Relaxed surfaces of Cu2Al2SeS3 (Pm)

Miller indices refer to the conventional cell with roughly a = 6.5 Å, b = 3.7 Å, c = 6.2 Å, beta = 90.0°. A slab's termination, or an adsorbate's site, needn't be the most stable one. Unless it was free, the lattice is the bulk crystal's, which may come from another functional.

A (100) slab (4 Al, 4 Cu, 6 S and 2 Se atoms), relaxed in r2SCAN+rVV10 with the first 8 atoms held:
16
Lattice="3.7372 0 0 0 6.2129 0 0 0 25.0705" pbc="T T F"
Al 1.869 3.079 10.244
S 1.869 5.346 10.272
Cu 0 6.089 11.377
Se 0 2.282 11.476
S 0 5.421 13.594
Cu 0 3.162 13.759
S 1.869 2.219 14.682
Al 1.869 6.155 14.694
S 0 5.475 7.027
Cu 0 3.358 7.655
S 1.869 2.222 8.136
Al 1.869 6.123 8.141
Al 1.869 2.976 16.821
S 1.869 5.285 16.781
Cu 0 0.152 17.323
Se 0 2.331 18.144

A (100) slab (6 Al, 6 Cu, 9 S and 3 Se atoms), relaxed in r2SCAN+rVV10 with the first 8 atoms held:
24
Lattice="3.7372 0 0 0 6.2129 0 0 0 31.5949" pbc="T T F"
S 0 5.421 13.594
Cu 0 3.162 13.759
S 1.869 2.219 14.682
Al 1.869 6.155 14.694
Al 1.869 3.057 16.768
S 1.869 5.324 16.796
Cu 0 6.066 17.901
Se 0 2.259 18
S 0 5.485 7.038
Cu 0 3.365 7.655
S 1.869 2.231 8.13
Al 1.869 6.132 8.152
Al 1.869 3.091 10.235
S 1.869 5.356 10.285
Cu 0 6.094 11.382
Se 0 2.286 11.467
S 0 5.384 20.103
Cu 0 3.123 20.299
Al 1.869 6.129 21.193
S 1.869 2.196 21.251
S 1.869 5.27 23.292
Al 1.869 2.961 23.383
Cu 0 0.135 23.848
Se 0 2.308 24.7
